Relaxed point defects in HfAlSrLaO6 (R3)

Each is one defect in a periodic cell, named by the atoms that it adds and removes. Nearby atoms may have rearranged, and its site needn't be the most stable one. Unless it was free, the lattice is the bulk crystal's, which may come from another functional.

One interstitial Ag atom (AgAl6Hf6La6O36Sr6, charge +1), loosely relaxed in r2SCAN:
61
Lattice="-2.7939 1.613 -9.0453 -5.5877 -6.4521 -4.5226 -8.3816 4.8391 0" pbc="T T T"
O -8.434 -3.044 -12.614
La -11.056 -3.128 -12.529
O -12.484 -0.973 -12.376
O -15.151 -0.543 -12.35
Al -13.934 -1.609 -11.301
Al -8.315 -1.656 -11.249
O -9.759 -2.481 -10.366
O -12.651 2.471 -10.402
O -7.128 -2.694 -10.237
Sr -11.126 0.04 -10.182
Sr -5.551 0.025 -10.152
O -9.863 2.272 -10.207
O -13.726 -0.167 -10.094
O -8.204 -0.178 -9.97
Hf -11.124 -3.176 -9.103
Hf -13.943 1.616 -9.098
Hf -11.153 6.407 -9.02
Hf -8.336 1.616 -8.913
O -11.178 -1.425 -8.082
La -13.864 -1.668 -8.038
O -5.758 -1.459 -8.033
O -6.893 -4.25 -7.885
La -8.359 -1.629 -7.892
O -12.326 1.04 -7.88
La -11.137 3.229 -7.873
O -8.639 3.373 -7.923
O -9.611 -3.831 -7.792
O -4.129 0.815 -7.755
O -6.707 1.191 -7.825
O -9.637 0.718 -7.686
Al -8.313 -4.834 -6.775
Al -11.105 -0.034 -6.794
Al -5.585 0.074 -6.839
Sr -5.506 -3.717 -5.958
O -7.195 -0.651 -5.999
O -4.146 -0.993 -5.94
O -12.611 -0.914 -5.94
O -9.936 -1.01 -5.679
O -7.085 3.851 -5.73
O -9.786 4.143 -5.703
O -8.087 -3.326 -5.602
Sr -8.336 1.631 -5.611
Sr -2.793 1.561 -5.598
Sr -11.195 -3.141 -5.515
O -11.081 1.405 -5.482
O -5.474 1.372 -5.402
Ag -5.59 -1.543 -4.552
Hf -8.388 -1.567 -4.523
Hf -11.133 3.219 -4.471
O -8.452 0.183 -3.467
La -11.193 0.026 -3.367
O -3.057 0.103 -3.392
O -9.538 2.708 -3.318
O -6.914 2.496 -3.166
O -3.964 -2.624 -3.114
O -6.924 -2.286 -3.142
La -5.535 0.557 -3.02
Al -8.399 1.652 -2.224
O -1.486 0.645 -1.209
O -4.195 1.013 -1.129
O -8.306 2.98 -0.894

One interstitial Ag atom (AgAl6Hf6La6O36Sr6, charge +3), loosely relaxed in r2SCAN:
61
Lattice="-2.7939 1.613 -9.0453 -5.5877 -6.4521 -4.5226 -8.3816 4.8391 0" pbc="T T T"
O -15.134 -0.704 -12.566
O -8.306 -3.142 -12.415
O -12.467 -0.835 -12.201
Al -13.931 -1.582 -11.291
Al -8.383 -1.604 -11.297
O -9.934 -2.39 -10.469
O -12.732 2.464 -10.493
Sr -11.118 0.01 -10.207
Sr -5.55 0.011 -10.184
O -9.935 2.339 -10.16
O -7.222 -2.491 -10.065
O -8.383 -0.172 -10.113
O -14.029 -0.137 -10.122
Hf -14.027 1.587 -9.151
Hf -11.176 -3.224 -9.065
Hf -8.32 1.538 -9.094
La -10.663 3.531 -8.252
O -9.527 -3.838 -7.989
O -11.162 -1.502 -7.957
O -12.299 0.926 -8.029
O -6.704 0.98 -8.004
O -8.276 3.347 -8.018
La -13.936 -1.579 -7.91
La -8.403 -1.633 -7.936
O -5.556 -1.495 -7.943
La -5.719 3.291 -7.861
O -6.831 -4.075 -7.678
O -9.617 0.694 -7.735
O -4.033 0.667 -7.735
Ag -4.21 -2.418 -6.78
Al -11.129 -0.057 -6.817
Al -5.621 0.081 -6.806
O -7.167 -0.791 -5.968
O -9.912 4.052 -5.97
O -12.759 -0.694 -5.942
Sr -11.091 -3.199 -5.754
O -11.214 1.495 -5.663
Sr -8.37 1.627 -5.681
Sr -2.831 1.628 -5.682
O -8.513 -3.354 -5.558
O -4.48 -0.893 -5.555
O -5.588 1.456 -5.583
O -7.197 3.938 -5.6
O -10.064 -0.832 -5.519
Sr -6.099 -3.463 -5.353
Hf -5.633 -6.41 -4.533
Hf -8.443 -1.551 -4.512
Hf -11.109 3.292 -4.462
O -2.695 0.148 -3.464
O -8.329 0.151 -3.463
O -9.526 2.581 -3.509
O -6.807 -2.231 -3.403
La -11.256 0.011 -3.437
La -5.706 0.036 -3.383
O -4.037 -2.523 -3.217
O -6.847 2.327 -3.221
Al -8.388 1.626 -2.338
Al -2.835 1.616 -2.293
O -4.346 0.785 -1.494
O -8.382 3.161 -1.18
O -1.669 0.761 -1.002

One interstitial Ag atom (AgAl6Hf6La6O36Sr6, charge -1), loosely relaxed in r2SCAN:
61
Lattice="-2.7939 1.613 -9.0453 -5.5877 -6.4521 -4.5226 -8.3816 4.8391 0" pbc="T T T"
La -11.133 -3.156 -12.407
O -8.503 -3.153 -12.418
O -15.068 -0.57 -12.416
O -12.435 -0.893 -12.292
Al -13.948 -1.602 -11.311
Al -8.362 -1.617 -11.329
O -12.702 2.397 -10.397
O -9.941 -2.206 -10.349
Sr -11.297 0.091 -10.253
O -8.279 -0.07 -10.184
Sr -5.599 -0.013 -10.233
O -9.945 2.234 -10.221
Sr -8.28 -4.823 -10.097
O -7.213 -2.527 -10.098
O -13.859 -0.126 -10.08
Hf -8.344 1.675 -9.051
Hf -11.139 6.382 -9.014
Hf -5.67 -3.182 -8.924
La -8.931 -1.446 -8.293
O -5.122 -1.272 -8.239
O -11.379 -1.456 -8.019
O -8.472 3.381 -7.991
O -6.888 -4.535 -7.861
O -9.612 -3.772 -7.853
La -13.965 -1.588 -7.919
O -6.701 1.045 -7.871
La -11.196 3.202 -7.927
O -9.767 0.788 -7.803
O -12.438 1.022 -7.791
O -3.877 0.751 -7.605
Ag -6.744 -1.773 -6.864
Al -11.202 0.009 -6.763
Al -5.371 0.216 -6.743
O -9.877 -0.992 -5.801
O -12.607 -0.815 -5.817
O -9.879 4.109 -5.83
O -4.369 -1.019 -5.661
O -7.188 3.833 -5.691
Sr -11.12 -3.234 -5.633
Sr -8.47 1.623 -5.627
O -5.224 1.626 -5.629
O -11.056 1.406 -5.505
Sr -5.303 -3.487 -5.394
O -6.908 -0.197 -5.356
O -8.413 -3.614 -5.341
Hf -8.305 -1.64 -4.649
Hf -2.792 -1.614 -4.509
Hf -5.674 3.176 -4.525
O -6.728 -2.245 -3.445
La -5.605 -0.029 -3.382
O -8.63 0.075 -3.433
O -3.058 0.055 -3.412
La -11.05 -0.066 -3.308
O -6.915 2.233 -3.27
O -9.559 2.675 -3.333
O -4.05 -2.654 -3.244
Al -8.401 1.574 -2.252
Al -2.801 1.581 -2.232
O -4.313 0.857 -1.337
O -1.539 0.552 -1.118
O -8.263 3.003 -0.987

One interstitial Ag atom (AgAl6Hf6La6O36Sr6, atomic moments summing to 0.8 μB), relaxed in r2SCAN:
61
Lattice="-2.7939 1.613 -9.0453 -5.5877 -6.4521 -4.5226 -8.3816 4.8391 0" pbc="T T T"
La -11.125 -3.172 -12.432
O -8.503 -3.149 -12.417
O -15.064 -0.551 -12.414
O -12.43 -0.919 -12.284
Al -13.955 -1.609 -11.311
Al -8.36 -1.608 -11.327
O -9.937 -2.218 -10.352
O -12.697 2.424 -10.393
O -8.272 -0.065 -10.182
Sr -5.593 -0.009 -10.208
Sr -11.278 0.086 -10.242
O -9.941 2.234 -10.224
Sr -8.304 -4.815 -10.107
O -7.208 -2.528 -10.096
O -13.852 -0.13 -10.08
Hf -8.343 1.684 -9.055
Hf -5.629 -3.203 -8.986
Hf -11.139 6.381 -9.009
La -8.94 -1.442 -8.31
O -5.233 -1.321 -8.16
O -11.369 -1.458 -8.022
O -8.493 3.384 -7.991
O -9.602 -3.765 -7.866
La -13.961 -1.577 -7.907
O -6.708 1.042 -7.877
La -11.187 3.202 -7.916
O -6.857 -4.429 -7.81
O -9.755 0.779 -7.804
O -12.417 1.031 -7.807
O -3.907 0.724 -7.627
Ag -6.821 -1.919 -6.846
Al -11.194 0.009 -6.765
Al -5.402 0.173 -6.753
O -9.881 -0.996 -5.786
O -12.613 -0.809 -5.823
O -9.892 4.117 -5.843
O -7.197 3.832 -5.686
Sr -11.137 -3.231 -5.647
O -4.382 -1.029 -5.644
Sr -8.456 1.617 -5.639
O -5.267 1.589 -5.624
O -11.052 1.411 -5.502
O -8.299 -3.537 -5.402
Sr -5.275 -3.483 -5.377
O -6.94 -0.303 -5.434
Hf -8.35 -1.62 -4.576
Hf -11.16 3.237 -4.504
Hf -5.676 3.171 -4.536
O -6.727 -2.221 -3.426
La -5.588 -0.026 -3.393
O -8.631 0.087 -3.424
O -3.019 0.084 -3.417
La -11.082 -0.039 -3.326
O -6.907 2.221 -3.274
O -9.546 2.69 -3.335
O -4.042 -2.645 -3.238
Al -8.391 1.586 -2.251
Al -2.789 1.59 -2.236
O -4.288 0.897 -1.316
O -1.537 0.561 -1.115
O -8.259 3.004 -0.981

One interstitial Ag atom (AgAl6Hf6La6O36Sr6, charge +2, atomic moments summing to 0.9 μB), loosely relaxed in r2SCAN:
61
Lattice="-2.7939 1.613 -9.0453 -5.5877 -6.4521 -4.5226 -8.3816 4.8391 0" pbc="T T T"
La -11.114 -3.203 -12.419
O -8.564 -3.137 -12.431
O -12.481 -0.902 -12.315
O -15.132 -0.492 -12.318
Al -13.961 -1.609 -11.306
Al -8.352 -1.605 -11.311
O -9.873 -2.252 -10.32
O -9.881 2.21 -10.337
O -12.627 2.473 -10.337
O -7.131 -2.587 -10.192
Sr -5.59 0.014 -10.156
Sr -11.212 0.068 -10.23
Sr -8.356 -4.826 -10.147
O -8.239 -0.08 -10.14
O -13.78 -0.164 -10.032
Hf -13.932 1.608 -9.077
Hf -8.362 1.717 -9.059
Hf -11.159 6.394 -9.011
La -8.883 -1.38 -8.28
O -11.344 -1.43 -8.049
O -5.658 -1.393 -8.016
O -8.615 3.418 -8.012
O -9.586 -3.73 -7.86
La -13.917 -1.585 -7.871
La -11.173 3.243 -7.86
O -6.908 -4.262 -7.813
O -9.769 0.789 -7.831
O -12.427 1.082 -7.754
O -6.762 1.136 -7.85
O -4.059 0.669 -7.741
Ag -6.946 -2.434 -6.753
Al -11.166 0.018 -6.764
Al -5.512 0.073 -6.768
O -9.842 -1.003 -5.831
O -12.576 -0.814 -5.797
O -7.115 3.813 -5.785
O -9.83 4.128 -5.791
O -4.299 -1.053 -5.712
O -6.987 -0.592 -5.738
Sr -8.396 1.62 -5.668
Sr -11.159 -3.198 -5.647
O -8.254 -3.456 -5.489
O -10.983 1.413 -5.465
O -5.376 1.463 -5.545
Sr -5.092 -3.437 -5.299
Hf -8.405 -1.573 -4.492
Hf -5.642 3.172 -4.545
Hf -11.104 3.271 -4.477
O -8.597 0.152 -3.478
O -6.75 -2.17 -3.387
La -5.576 -0.001 -3.369
O -3.029 0.133 -3.44
La -11.12 -0.015 -3.318
O -6.918 2.319 -3.268
O -9.539 2.742 -3.266
O -4.038 -2.608 -3.231
Al -2.825 1.554 -2.26
Al -8.352 1.635 -2.241
O -4.265 0.938 -1.29
O -1.504 0.582 -1.202
O -8.197 3.007 -0.941
